Relaxed structures from a DFT study of interstitial Se inside the layer in free-standing monolayer 2H-WSe2

They can include metastable forms and reference structures, such as a clean host or a free molecule. Learned potentials proposed many of the starting structures, and made any amorphous part.

A slab (Se73W36, net moment 2 μB), relaxed in HSE06:
109
Lattice="19.7233 0 0 -9.8616 17.0809 0 0 0 19" pbc="T T F"
Se -7.804 15.893 7.448
Se 6.581 1.906 7.834
Se 9.869 1.903 7.841
Se 13.172 1.887 7.848
Se 0.02 2.128 7.839
Se 4.93 4.746 7.847
Se 8.224 4.745 7.843
Se 11.516 4.738 7.844
Se 14.814 4.729 7.847
Se 1.656 4.886 7.783
Se -1.649 4.973 7.751
Se -3.301 7.646 7.833
Se 3.301 7.622 7.835
Se 6.583 7.586 7.838
Se 9.864 7.587 7.843
Se 13.148 7.582 7.84
Se 0.012 7.677 7.833
Se -4.911 10.422 7.832
Se 1.631 10.446 7.826
Se 4.911 10.411 7.836
Se 8.217 10.439 7.848
Se 11.502 10.429 7.834
Se -1.638 10.451 7.83
Se -6.473 13.2 7.839
Se 3.219 13.232 7.833
Se 6.458 13.204 7.784
Se -3.234 13.255 7.82
Se -0.008 13.274 7.831
Se 4.73 16.022 7.751
Se 8.028 15.999 7.84
Se -4.806 16.086 7.839
Se -1.62 16.123 7.832
Se 1.589 16.117 7.834
Se 16.564 1.824 7.926
Se 3.256 1.859 7.905
Se 9.88 13.332 7.905
W 6.636 0.008 9.502
W 9.851 0 9.503
W 18.455 0.731 9.5
W 4.948 2.841 9.502
W 8.224 2.846 9.503
W 11.521 2.837 9.503
W 14.827 2.827 9.502
W 1.682 3.094 9.501
W -1.587 3.257 9.501
W 3.286 5.741 9.502
W 6.579 5.695 9.503
W 9.87 5.689 9.503
W 13.165 5.685 9.502
W -3.288 5.767 9.502
W 0.004 5.807 9.502
W -4.936 8.55 9.502
W 4.939 8.536 9.503
W 8.219 8.536 9.503
W 11.509 8.535 9.503
W -1.646 8.581 9.502
W 1.656 8.58 9.503
W 13.173 11.33 9.502
W -3.269 11.381 9.503
W -0.003 11.389 9.503
W 3.259 11.356 9.503
W 6.533 11.364 9.503
W 9.875 11.376 9.502
W 8.023 14.077 9.502
W -8.029 14.242 9.501
W -4.838 14.181 9.502
W -1.629 14.222 9.503
W 1.607 14.216 9.503
W 4.835 14.174 9.503
Se -8.961 16.56 9.496
W 6.247 16.826 9.502
W -6.487 16.914 9.501
W 3.223 17.045 9.502
Se 16.564 1.824 11.076
Se 3.255 1.858 11.098
Se 9.88 13.332 11.099
Se 6.58 1.906 11.171
Se 9.869 1.903 11.165
Se 13.173 1.887 11.157
Se 0.02 2.126 11.162
Se 4.929 4.745 11.158
Se 8.224 4.745 11.163
Se 11.517 4.738 11.161
Se 14.814 4.729 11.157
Se 1.655 4.885 11.221
Se -3.301 7.645 11.171
Se 3.301 7.621 11.17
Se 6.583 7.586 11.168
Se 9.865 7.587 11.163
Se 13.148 7.582 11.164
Se 0.012 7.676 11.172
Se -4.912 10.422 11.173
Se 1.631 10.445 11.18
Se 4.911 10.411 11.17
Se 8.217 10.439 11.158
Se 11.502 10.429 11.171
Se -1.638 10.451 11.175
Se -6.473 13.201 11.165
Se 3.22 13.232 11.173
Se 6.459 13.205 11.221
Se -3.235 13.255 11.185
Se -0.009 13.274 11.175
Se 8.03 16 11.162
Se -4.807 16.087 11.165
Se -1.62 16.124 11.174
Se 1.59 16.117 11.172
Se -1.649 4.972 11.252
Se 4.731 16.023 11.253
Se -7.807 15.895 11.552

A slab (Se73W36, charge -1, net moment 1 μB), relaxed in r2SCAN+rVV10:
109
Lattice="19.7951 0 0 -9.8975 17.143 0 0 0 19" pbc="T T F"
Se -8.284 16.203 6.753
Se -0.022 1.921 8.895
Se 3.287 1.921 8.895
Se 6.581 1.916 8.908
Se 9.881 1.917 8.902
Se 13.18 1.918 8.904
Se 16.476 1.917 8.908
Se -1.667 4.776 8.902
Se 1.632 4.769 8.903
Se 4.934 4.776 8.902
Se 8.232 4.773 8.901
Se 11.53 4.774 8.904
Se 14.829 4.773 8.901
Se -3.317 7.63 8.902
Se -0.017 7.63 8.898
Se 3.282 7.631 8.899
Se 6.581 7.631 8.899
Se 9.882 7.63 8.903
Se 13.179 7.63 8.902
Se -4.964 10.487 8.902
Se -1.666 10.487 8.897
Se 1.632 10.488 8.9
Se 4.931 10.487 8.897
Se 8.23 10.486 8.901
Se 11.529 10.488 8.904
Se -6.614 13.34 8.896
Se -3.32 13.348 8.903
Se -0.017 13.345 8.899
Se 3.282 13.346 8.899
Se 6.584 13.347 8.906
Se 9.876 13.337 8.893
Se -4.959 16.204 8.893
Se -1.663 16.204 8.902
Se 1.633 16.203 8.9
Se 4.93 16.204 8.903
Se 8.222 16.204 8.892
Se -8.268 16.204 9.004
W 3.34 0.043 10.575
W 6.58 0.002 10.566
W 9.885 0.013 10.565
W 13.176 0.012 10.565
W 16.48 0.005 10.568
W 19.717 0.039 10.574
W 1.633 2.861 10.565
W 4.924 2.874 10.566
W 8.234 2.872 10.566
W 11.529 2.868 10.566
W 14.828 2.872 10.567
W 18.132 2.873 10.567
W -0.016 5.729 10.563
W 3.281 5.726 10.563
W 6.586 5.729 10.564
W 9.878 5.726 10.565
W 13.183 5.726 10.566
W 16.475 5.725 10.564
W -1.663 8.585 10.562
W 1.631 8.582 10.561
W 4.933 8.585 10.562
W 8.229 8.581 10.564
W 11.531 8.584 10.565
W 14.828 8.582 10.564
W -3.311 11.439 10.562
W -0.02 11.44 10.561
W 3.285 11.441 10.561
W 6.579 11.435 10.563
W 9.876 11.441 10.566
W 13.182 11.44 10.565
W 11.523 14.239 10.571
W -4.971 14.305 10.564
W -1.666 14.298 10.563
W 1.634 14.298 10.562
W 4.927 14.299 10.563
W 8.239 14.305 10.566
Se -0.021 1.93 12.242
Se 3.285 1.932 12.242
Se 6.581 1.916 12.223
Se 9.881 1.916 12.229
Se 13.179 1.917 12.229
Se 16.478 1.917 12.226
Se -1.667 4.779 12.227
Se 1.632 4.773 12.223
Se 4.934 4.779 12.226
Se 8.231 4.775 12.23
Se 11.53 4.774 12.227
Se 14.829 4.775 12.231
Se -3.315 7.632 12.224
Se -0.016 7.632 12.226
Se 3.282 7.632 12.224
Se 6.58 7.632 12.227
Se 9.88 7.631 12.227
Se 13.18 7.631 12.228
Se -4.962 10.486 12.225
Se -1.665 10.488 12.226
Se 1.632 10.488 12.222
Se 4.93 10.487 12.226
Se 8.228 10.485 12.227
Se 11.529 10.488 12.227
Se -6.606 13.337 12.237
Se -3.317 13.345 12.222
Se -0.016 13.344 12.224
Se 3.281 13.344 12.226
Se 6.58 13.344 12.22
Se 9.869 13.334 12.242
Se -8.267 16.204 12.182
Se -4.95 16.197 12.244
Se -1.661 16.202 12.227
Se 1.632 16.2 12.228
Se 4.927 16.201 12.228
Se 8.215 16.196 12.247

A slab (Se73W36, charge -1, net moment 1 μB), relaxed in r2SCAN+rVV10:
109
Lattice="19.7951 0 0 -9.8975 17.143 0 0 0 19" pbc="T T F"
Se -7.802 15.928 7.404
Se 6.595 1.907 7.832
Se 9.896 1.906 7.837
Se 13.205 1.895 7.84
Se -0.005 2.15 7.793
Se 4.938 4.752 7.842
Se 8.245 4.759 7.839
Se 11.549 4.755 7.841
Se 14.854 4.751 7.84
Se 1.655 4.876 7.797
Se -1.672 4.962 7.759
Se 3.305 7.641 7.832
Se 6.601 7.612 7.835
Se 9.894 7.615 7.839
Se 13.19 7.611 7.837
Se -3.316 7.666 7.829
Se 0.006 7.685 7.83
Se -4.928 10.456 7.823
Se -1.644 10.482 7.827
Se 1.636 10.478 7.823
Se 4.928 10.452 7.832
Se 8.247 10.483 7.842
Se 11.538 10.47 7.832
Se -6.504 13.242 7.84
Se -3.249 13.299 7.817
Se -0.008 13.318 7.827
Se 3.239 13.287 7.83
Se 6.498 13.264 7.798
Se -4.827 16.146 7.84
Se 4.758 16.101 7.759
Se 8.026 16.064 7.792
Se -1.627 16.175 7.824
Se 1.595 16.173 7.829
Se 3.254 1.852 7.893
Se 16.575 1.853 7.926
Se 9.915 13.391 7.893
W 6.667 0.001 9.501
W 18.636 0.663 9.5
W 4.95 2.842 9.501
W 11.55 2.847 9.502
W 14.857 2.845 9.502
W 8.246 2.854 9.501
W 1.654 3.051 9.501
W -1.612 3.215 9.501
W 6.593 5.711 9.501
W 9.896 5.71 9.502
W 13.202 5.709 9.502
W -3.31 5.785 9.502
W -0.008 5.806 9.501
W 3.292 5.752 9.501
W -1.655 8.603 9.502
W 1.656 8.603 9.501
W 4.95 8.565 9.501
W 8.244 8.57 9.501
W 11.544 8.567 9.501
W 14.839 8.58 9.502
W -3.282 11.416 9.501
W -0.003 11.425 9.501
W 3.27 11.399 9.501
W 6.558 11.407 9.501
W 9.907 11.428 9.501
W 13.226 11.36 9.501
W -4.859 14.228 9.501
W 4.859 14.239 9.501
W 8.078 14.179 9.5
W -8.068 14.302 9.5
W -1.636 14.269 9.501
W 1.614 14.266 9.502
Se -8.999 16.617 9.498
W 6.301 16.924 9.501
W -6.528 16.97 9.501
W -0.016 17.137 9.502
W 3.227 17.109 9.502
Se 3.254 1.852 11.107
Se 16.576 1.853 11.076
Se 9.915 13.392 11.108
Se 6.595 1.907 11.17
Se 9.896 1.906 11.166
Se 13.205 1.895 11.163
Se -0.004 2.148 11.207
Se 4.938 4.752 11.16
Se 8.245 4.759 11.164
Se 11.549 4.756 11.162
Se 14.854 4.751 11.163
Se 1.656 4.875 11.205
Se -1.671 4.962 11.244
Se 3.305 7.641 11.17
Se 6.601 7.612 11.167
Se 9.894 7.615 11.164
Se 13.19 7.612 11.166
Se -3.316 7.666 11.174
Se 0.006 7.685 11.172
Se -4.928 10.456 11.179
Se -1.644 10.482 11.176
Se 1.636 10.478 11.18
Se 4.928 10.452 11.17
Se 8.247 10.483 11.159
Se 11.538 10.47 11.17
Se -6.504 13.242 11.161
Se -3.25 13.299 11.186
Se -0.008 13.318 11.176
Se 3.24 13.287 11.172
Se 6.499 13.264 11.204
Se -4.827 16.146 11.162
Se 4.759 16.101 11.244
Se 8.028 16.064 11.208
Se -1.627 16.175 11.179
Se 1.595 16.173 11.174
Se -7.801 15.928 11.596

A slab (Se73W36, charge -1, net moment 3 μB), relaxed in r2SCAN+rVV10:
109
Lattice="19.7951 0 0 -9.8975 17.143 0 0 0 19" pbc="T T F"
Se 0 2.232 7.377
Se 6.598 1.896 7.731
Se 9.897 1.906 7.718
Se 13.197 1.896 7.731
Se -1.686 4.849 7.69
Se 1.685 4.849 7.69
Se 4.961 4.772 7.722
Se 8.253 4.775 7.731
Se 11.541 4.775 7.732
Se 14.834 4.772 7.723
Se -3.316 7.657 7.733
Se 0 7.665 7.711
Se 3.315 7.657 7.733
Se 0 13.323 7.746
Se -1.642 16.172 7.728
Se 1.642 16.172 7.728
Se 3.312 1.85 7.77
Se 16.483 1.851 7.77
Se 6.611 7.643 7.771
Se 13.184 7.643 7.772
Se 9.897 7.651 7.794
Se -4.969 10.491 7.82
Se -1.66 10.492 7.752
Se 1.659 10.492 7.751
Se 4.969 10.491 7.82
Se -3.316 13.325 7.799
Se 3.315 13.325 7.799
Se -4.945 16.152 7.841
Se 4.945 16.152 7.841
Se 8.264 10.52 7.891
Se 11.531 10.52 7.891
Se -6.61 13.317 7.919
Se 6.61 13.316 7.918
Se -8.175 16.115 7.975
Se 8.174 16.114 7.974
Se 9.897 13.41 8.189
W -0.001 0.487 9.092
W -1.616 2.925 9.318
W 1.616 2.924 9.318
W 4.955 2.874 9.393
W 8.251 2.861 9.385
W 11.544 2.861 9.385
W 14.839 2.874 9.393
W -3.317 5.75 9.383
W 3.317 5.75 9.383
W 6.601 5.712 9.403
W 9.897 5.71 9.412
W 13.193 5.712 9.403
W 0 5.757 9.353
W -4.939 8.557 9.44
W -1.648 8.58 9.4
W 1.648 8.58 9.4
W 4.938 8.557 9.439
W 0 11.422 9.416
W -1.629 14.282 9.42
W 1.628 14.281 9.42
W -3.243 17.138 9.411
W 0 17.14 9.386
W 3.243 17.138 9.412
W 8.236 8.557 9.478
W 11.558 8.557 9.478
W -3.276 11.416 9.457
W 3.276 11.416 9.457
W -4.904 14.241 9.536
W 4.903 14.24 9.536
W -6.515 17.141 9.549
W 6.515 17.141 9.549
W 9.897 11.344 9.631
W -6.561 11.399 9.56
W 6.56 11.399 9.56
W -8.006 14.202 9.799
W 8.005 14.202 9.798
Se 9.897 15.693 10.524
Se 9.897 1.909 11.046
Se 0 1.98 11.026
Se -1.645 4.793 11.016
Se 1.645 4.793 11.016
Se 6.609 1.922 11.056
Se 13.186 1.922 11.056
Se 3.276 1.999 11.058
Se 16.519 1.999 11.058
Se 8.246 4.748 11.064
Se 11.548 4.748 11.064
Se 4.945 4.77 11.057
Se 14.849 4.77 11.058
Se -3.276 7.608 11.08
Se 0 7.615 11.054
Se 3.275 7.608 11.08
Se 6.575 7.576 11.105
Se 9.897 7.574 11.116
Se 13.219 7.576 11.105
Se -4.875 10.409 11.148
Se 4.875 10.409 11.148
Se -1.622 10.454 11.094
Se 1.621 10.453 11.094
Se -3.206 13.308 11.137
Se 0 13.322 11.086
Se 3.206 13.308 11.137
Se -4.794 16.198 11.15
Se -1.609 16.194 11.077
Se 1.609 16.194 11.077
Se 4.794 16.198 11.15
Se 8.197 10.382 11.221
Se 11.598 10.382 11.221
Se -6.379 13.186 11.345
Se 6.378 13.185 11.345
Se 9.897 13.095 11.415
Se -7.629 16.099 11.623
Se 7.629 16.099 11.622

A slab (Se73W36, charge -1, net moment 1 μB), relaxed in HSE06:
109
Lattice="19.7233 0 0 -9.8616 17.0809 0 0 0 19" pbc="T T F"
Se -7.756 15.865 7.43
Se 6.576 1.903 7.833
Se 9.863 1.903 7.839
Se 13.159 1.892 7.842
Se -0.002 2.152 7.8
Se 4.923 4.738 7.846
Se 8.218 4.745 7.841
Se 11.509 4.742 7.842
Se 14.803 4.738 7.842
Se 1.652 4.872 7.793
Se -1.661 4.953 7.763
Se -3.3 7.643 7.83
Se 3.297 7.619 7.834
Se 6.58 7.588 7.837
Se 9.861 7.591 7.841
Se 13.145 7.587 7.839
Se 0.009 7.665 7.831
Se -4.905 10.419 7.827
Se -1.633 10.447 7.828
Se 1.634 10.444 7.825
Se 4.912 10.416 7.834
Se 8.22 10.448 7.846
Se 11.501 10.435 7.833
Se -6.464 13.192 7.84
Se -3.227 13.25 7.817
Se 3.227 13.24 7.831
Se 6.468 13.214 7.794
Se -0.002 13.272 7.828
Se 4.741 16.043 7.763
Se 7.996 16.006 7.8
Se -4.795 16.082 7.84
Se -1.614 16.119 7.827
Se 1.592 16.117 7.83
Se 3.243 1.847 7.903
Se 16.522 1.848 7.931
Se 9.883 13.349 7.902
W 6.647 0.003 9.5
W 18.576 0.662 9.498
W 4.938 2.833 9.5
W 8.219 2.847 9.5
W 11.511 2.841 9.5
W 14.804 2.84 9.5
W 1.655 3.063 9.499
W -1.603 3.209 9.5
W 3.284 5.737 9.5
W 6.573 5.694 9.5
W 9.863 5.692 9.5
W 13.156 5.691 9.5
W -3.298 5.77 9.5
W -0.004 5.797 9.5
W 4.936 8.537 9.5
W 8.217 8.541 9.5
W 11.505 8.54 9.5
W -4.934 8.55 9.5
W -1.646 8.576 9.5
W 1.653 8.576 9.5
W 13.182 11.322 9.5
W -3.264 11.377 9.5
W 0.001 11.386 9.5
W 3.261 11.361 9.5
W 6.535 11.367 9.5
W 9.877 11.388 9.5
W 8.037 14.117 9.499
W -8.02 14.243 9.5
W -4.827 14.174 9.5
W -1.623 14.218 9.5
W 1.611 14.217 9.5
W 4.838 14.185 9.5
Se -8.951 16.555 9.5
W -6.484 16.904 9.5
W 6.281 16.865 9.5
W -0.01 17.078 9.5
W 3.215 17.052 9.5
Se 3.243 1.847 11.097
Se 16.522 1.849 11.068
Se 9.883 13.349 11.097
Se 6.576 1.903 11.166
Se 9.863 1.903 11.161
Se 13.159 1.892 11.157
Se -0.002 2.151 11.198
Se 4.923 4.738 11.154
Se 8.218 4.745 11.159
Se 11.509 4.742 11.157
Se 14.803 4.738 11.157
Se 1.652 4.872 11.206
Se -1.661 4.953 11.236
Se -3.3 7.642 11.17
Se 3.297 7.618 11.166
Se 6.58 7.588 11.163
Se 9.861 7.591 11.159
Se 13.145 7.587 11.161
Se 0.009 7.665 11.169
Se -4.905 10.419 11.173
Se -1.633 10.447 11.172
Se 1.634 10.444 11.176
Se 4.912 10.416 11.166
Se 8.22 10.448 11.154
Se 11.501 10.435 11.167
Se -6.464 13.192 11.159
Se -3.227 13.25 11.183
Se 3.227 13.241 11.169
Se 6.469 13.214 11.205
Se -0.003 13.272 11.172
Se 4.741 16.043 11.236
Se 7.996 16.007 11.198
Se -4.795 16.082 11.159
Se -1.614 16.119 11.173
Se 1.592 16.117 11.17
Se -7.756 15.865 11.57

A slab (Se73W36, charge -2), relaxed in r2SCAN+rVV10:
109
Lattice="19.7951 0 0 -9.8975 17.143 0 0 0 19" pbc="T T F"
Se 6.568 1.901 7.216
Se 9.887 1.901 7.198
Se 8.22 4.774 7.215
Se 11.537 4.772 7.194
Se 14.859 4.781 7.247
Se 9.88 7.645 7.219
Se 13.215 7.632 7.201
Se -1.587 10.446 7.246
Se -4.9 10.462 7.211
Se 11.573 10.488 7.23
Se -3.247 13.301 7.211
Se -4.908 16.158 7.223
Se -1.618 16.161 7.191
Se 1.672 16.164 7.246
Se 3.241 1.87 7.336
Se 13.193 1.894 7.268
Se -1.626 4.711 7.333
Se 1.634 4.689 7.346
Se 4.915 4.746 7.274
Se -3.253 7.59 7.254
Se 0.042 7.571 7.304
Se 3.315 7.604 7.306
Se 6.587 7.638 7.269
Se 1.715 10.467 7.294
Se 4.998 10.516 7.344
Se 8.241 10.53 7.324
Se -6.573 13.324 7.286
Se 0.068 13.307 7.251
Se -8.191 16.126 7.29
Se 3.404 13.359 7.38
Se 9.918 13.376 7.406
Se -0.077 1.796 7.525
Se 16.468 1.887 7.46
Se 6.691 13.433 7.486
Se 5.009 16.211 7.451
Se 8.252 16.316 7.944
W 4.951 2.834 8.928
W 8.236 2.853 8.863
W 11.51 2.879 8.872
W 6.589 5.711 8.91
W 9.894 5.723 8.864
W 13.175 5.742 8.87
W -4.922 8.569 8.88
W -1.619 8.56 8.927
W 8.255 8.571 8.926
W 11.566 8.566 8.872
W -6.533 11.383 8.9
W -3.252 11.404 8.887
W 0.041 11.411 8.927
W -4.86 14.256 8.898
W -1.61 14.265 8.879
W -3.244 17.12 8.865
W -0.009 17.132 8.869
W 14.773 2.949 8.965
W -3.287 5.719 8.95
W 0.011 5.691 9.001
W 3.3 5.694 8.971
W 1.674 8.567 8.963
W 4.968 8.573 8.968
W 3.325 11.417 8.999
W 9.975 11.383 8.96
W 6.621 11.454 9.049
W -8.14 14.279 9.038
W 1.658 14.288 8.952
W -6.517 17.034 8.954
W 3.224 17.127 8.97
W 1.615 2.834 9.061
W 18.039 2.925 9.111
W 4.975 14.326 9.13
W 8.379 14.18 9.231
W -9.483 17.041 9.22
W 16.21 0.164 9.324
Se 6.628 1.88 10.545
Se 9.871 1.909 10.526
Se 8.258 4.751 10.535
Se 11.524 4.781 10.531
Se 9.923 7.604 10.547
Se 13.205 7.628 10.536
Se -1.624 16.173 10.541
Se 3.355 1.856 10.628
Se 13.09 1.952 10.589
Se 4.972 4.734 10.597
Se 14.776 4.868 10.595
Se -3.296 7.639 10.579
Se 0.014 7.628 10.622
Se 3.318 7.606 10.628
Se 6.625 7.595 10.598
Se -4.889 10.446 10.559
Se 8.303 10.435 10.633
Se 11.636 10.409 10.579
Se -1.624 10.467 10.577
Se 1.653 10.463 10.631
Se -6.452 13.254 10.597
Se -3.229 13.3 10.556
Se 0.001 13.32 10.583
Se -4.804 16.146 10.571
Se 1.555 16.196 10.601
Se -0.059 1.885 10.745
Se 1.668 4.756 10.682
Se -1.662 4.853 10.71
Se 4.963 10.452 10.67
Se 10.098 13.127 10.738
Se 3.259 13.312 10.678
Se 16.299 2.201 10.767
Se 6.621 13.319 10.802
Se -7.847 16.081 10.835
Se 4.642 16.195 10.805
Se 9.129 15.777 11.146
Se 7.252 16.854 11.809

A slab (Se73W36, charge -2, net moment 2 μB), relaxed in r2SCAN+rVV10:
109
Lattice="19.7951 0 0 -9.8975 17.143 0 0 0 19" pbc="T T F"
Se 0 2.155 7.406
Se 6.587 1.904 7.63
Se 9.898 1.913 7.6
Se 13.208 1.904 7.63
Se -1.676 4.816 7.644
Se 1.676 4.815 7.645
Se 4.952 4.77 7.644
Se 8.25 4.79 7.631
Se 11.545 4.79 7.631
Se 14.844 4.77 7.643
Se 0 7.645 7.641
Se 0 13.306 7.64
Se -1.637 16.16 7.605
Se 1.637 16.16 7.605
Se 3.29 1.839 7.731
Se 16.505 1.84 7.73
Se -3.314 7.648 7.657
Se 3.314 7.648 7.657
Se 6.611 7.654 7.689
Se 9.898 7.67 7.71
Se 13.185 7.654 7.689
Se -4.982 10.502 7.749
Se -1.664 10.481 7.664
Se 1.664 10.481 7.665
Se 4.983 10.502 7.748
Se -3.331 13.319 7.713
Se 3.331 13.319 7.713
Se 8.269 10.544 7.833
Se 11.527 10.544 7.833
Se -4.943 16.147 7.762
Se 4.943 16.147 7.762
Se -6.645 13.344 7.894
Se 6.646 13.344 7.894
Se -8.196 16.127 8.031
Se 8.196 16.127 8.029
Se 9.898 13.458 8.212
W -0.001 0.453 9.187
W -1.606 2.914 9.302
W 1.607 2.913 9.302
W 4.959 2.877 9.318
W 8.253 2.867 9.273
W 11.542 2.867 9.273
W 14.837 2.877 9.317
W -3.318 5.747 9.314
W 3.318 5.747 9.314
W 6.602 5.716 9.313
W 9.898 5.717 9.314
W 13.193 5.717 9.312
W 0 5.75 9.299
W -1.647 8.575 9.321
W 1.648 8.575 9.322
W 0 11.414 9.321
W -1.622 14.277 9.311
W 1.622 14.277 9.311
W -3.213 17.133 9.299
W 0 17.137 9.262
W 3.214 17.133 9.299
W -4.937 8.56 9.36
W 4.937 8.56 9.36
W 8.235 8.565 9.4
W 11.56 8.565 9.4
W -3.273 11.412 9.373
W 3.273 11.413 9.373
W -6.559 11.406 9.505
W 6.56 11.406 9.505
W -4.893 14.243 9.471
W 4.894 14.243 9.471
W -6.454 17.139 9.519
W 6.454 17.139 9.518
W 9.898 11.341 9.589
W -8.002 14.225 9.82
W 8.003 14.226 9.819
Se 9.899 15.748 10.804
Se 9.898 1.906 10.926
Se 6.632 1.917 10.952
Se 13.164 1.917 10.952
Se 3.307 2.005 11.014
Se 16.489 2.005 11.014
Se 8.252 4.745 10.962
Se 11.544 4.745 10.962
Se -1.654 4.808 10.968
Se 1.654 4.808 10.968
Se 4.959 4.773 10.978
Se 14.837 4.773 10.978
Se -3.277 7.611 11.003
Se 0 7.621 10.982
Se 3.278 7.611 11.003
Se 6.576 7.575 11.02
Se 9.898 7.57 11.029
Se 13.22 7.575 11.02
Se -1.616 10.453 11.007
Se 1.617 10.453 11.007
Se -3.183 13.305 11.048
Se 0 13.32 10.98
Se 3.184 13.306 11.048
Se -1.587 16.191 10.964
Se 1.588 16.191 10.964
Se 0 2.025 11.058
Se -4.864 10.407 11.073
Se 4.865 10.407 11.073
Se -4.715 16.199 11.073
Se 4.716 16.199 11.072
Se 8.191 10.372 11.162
Se 11.604 10.372 11.162
Se -6.346 13.18 11.306
Se 6.347 13.181 11.305
Se 9.898 13.075 11.385
Se -7.49 16.103 11.594
Se 7.491 16.104 11.592

A slab (Se73W36, charge -2, net moment 2 μB), relaxed in HSE06:
109
Lattice="19.7233 0 0 -9.8616 17.0809 0 0 0 19" pbc="T T F"
Se -7.746 15.859 7.418
Se 6.574 1.907 7.837
Se 9.867 1.901 7.844
Se 0.011 2.158 7.817
Se 4.919 4.742 7.849
Se 8.218 4.746 7.847
Se 11.515 4.739 7.847
Se 1.657 4.881 7.781
Se -1.656 4.956 7.767
Se -3.297 7.647 7.832
Se 3.294 7.623 7.839
Se 6.579 7.589 7.842
Se 9.861 7.591 7.847
Se 13.148 7.585 7.844
Se 0.009 7.664 7.841
Se -4.905 10.419 7.83
Se -1.634 10.449 7.832
Se 1.631 10.446 7.827
Se 4.907 10.417 7.839
Se 8.214 10.449 7.849
Se 11.497 10.434 7.837
Se -6.465 13.19 7.843
Se 3.229 13.241 7.841
Se 6.463 13.205 7.782
Se -3.228 13.251 7.82
Se -0.004 13.271 7.832
Se 4.742 16.037 7.767
Se 7.998 15.992 7.817
Se -4.794 16.084 7.843
Se -1.614 16.119 7.83
Se 1.591 16.113 7.832
Se 3.243 1.843 7.911
Se 16.535 1.841 7.937
Se 13.167 1.883 7.851
Se 14.814 4.736 7.851
Se 9.887 13.351 7.911
W 6.65 0.005 9.503
W 18.586 0.657 9.501
W 4.936 2.837 9.503
W 8.22 2.846 9.503
W 11.515 2.838 9.504
W 14.818 2.832 9.505
W 1.661 3.094 9.503
W -1.606 3.21 9.504
W 3.274 5.743 9.504
W 6.571 5.695 9.504
W 9.867 5.69 9.504
W 13.161 5.689 9.504
W -3.282 5.781 9.505
W 0.01 5.789 9.505
W 4.934 8.539 9.505
W 8.215 8.542 9.504
W 11.507 8.539 9.503
W -4.931 8.551 9.504
W -1.649 8.581 9.505
W 1.653 8.583 9.505
W 13.182 11.319 9.503
W -3.264 11.379 9.504
W 0 11.387 9.505
W 3.255 11.358 9.505
W 6.525 11.373 9.504
W 9.873 11.387 9.503
W 8.013 14.095 9.503
W -8.017 14.246 9.501
W -4.827 14.174 9.503
W -1.624 14.218 9.504
W 1.606 14.218 9.505
W 4.853 14.178 9.505
Se -8.951 16.555 9.5
W -6.484 16.901 9.501
W 6.279 16.866 9.504
W 3.214 17.033 9.505
W -0.009 17.075 9.504
Se 3.242 1.841 11.093
Se 16.534 1.841 11.071
Se 9.889 13.352 11.093
Se 6.573 1.906 11.169
Se 9.866 1.902 11.163
Se 13.167 1.884 11.158
Se 0.01 2.156 11.189
Se 4.92 4.741 11.158
Se 8.218 4.745 11.161
Se 11.515 4.739 11.16
Se 14.814 4.736 11.158
Se 1.658 4.88 11.227
Se -1.656 4.955 11.242
Se -3.298 7.647 11.177
Se 3.294 7.622 11.17
Se 6.579 7.588 11.167
Se 9.861 7.591 11.161
Se 13.148 7.585 11.163
Se 0.009 7.664 11.168
Se -4.906 10.42 11.177
Se -1.634 10.449 11.177
Se 1.631 10.446 11.184
Se 4.908 10.417 11.17
Se 8.216 10.449 11.158
Se 11.497 10.435 11.169
Se -6.466 13.192 11.161
Se 3.229 13.241 11.169
Se 6.465 13.206 11.227
Se -3.229 13.251 11.186
Se -0.005 13.272 11.177
Se 4.742 16.038 11.242
Se 8 15.995 11.188
Se -4.796 16.085 11.161
Se -1.616 16.119 11.177
Se 1.591 16.113 11.177
Se -7.749 15.861 11.582
